Relaxed crystal structures

LaGeH (Cmcm), relaxed in r2SCAN:
{"group": "Cmcm", "cell": {"a": 4.359, "b": 12.385, "c": 4.123}, "sites": [["La", "4c", 0, 0.147, 0.25], ["Ge", "4c", 0, 0.4402, 0.25], ["H", "4c", 0, 0.7441, 0.25]]}

ScGeH (Cmcm), relaxed in r2SCAN:
{"group": "Cmcm", "cell": {"a": 3.761, "b": 11.198, "c": 3.755}, "sites": [["Sc", "4c", 0, 0.1534, 0.25], ["Ge", "4c", 0, 0.4304, 0.25], ["H", "4c", 0, 0.745, 0.25]]}

CaGeH (Cmcm), relaxed in r2SCAN:
{"group": "Cmcm", "cell": {"a": 4.075, "b": 12.974, "c": 3.943}, "sites": [["Ca", "4c", 0, 0.163, 0.25], ["Ge", "4c", 0, 0.446, 0.25], ["H", "4c", 0, 0.7473, 0.25]]}

ZrGeH (Cmcm), relaxed in r2SCAN:
{"group": "Cmcm", "cell": {"a": 3.661, "b": 11.972, "c": 3.694}, "sites": [["Zr", "4c", 0, 0.1453, 0.25], ["Ge", "4c", 0, 0.4276, 0.25], ["H", "4c", 0, 0.7496, 0.25]]}

Li2Ge (Cmcm), relaxed in r2SCAN:
{"group": "Cmcm", "cell": {"a": 4.519, "b": 8.696, "c": 4.65}, "sites": [["Li", "4c", 0, 0.0852, 0.25], ["Ge", "4c", 0, 0.4207, 0.25], ["Li", "4c", 0, 0.7434, 0.25]]}

YGeH (Cmcm), relaxed in r2SCAN:
{"group": "Cmcm", "cell": {"a": 4.047, "b": 11.768, "c": 3.926}, "sites": [["Y", "4c", 0, 0.1486, 0.25], ["Ge", "4c", 0, 0.4352, 0.25], ["H", "4c", 0, 0.7445, 0.25]]}

ThGeH (Cmcm), relaxed in r2SCAN:
{"group": "Cmcm", "cell": {"a": 4.184, "b": 11.531, "c": 4.292}, "sites": [["Th", "4c", 0, 0.1456, 0.25], ["Ge", "4c", 0, 0.4353, 0.25], ["H", "4c", 0, 0.7493, 0.25]]}
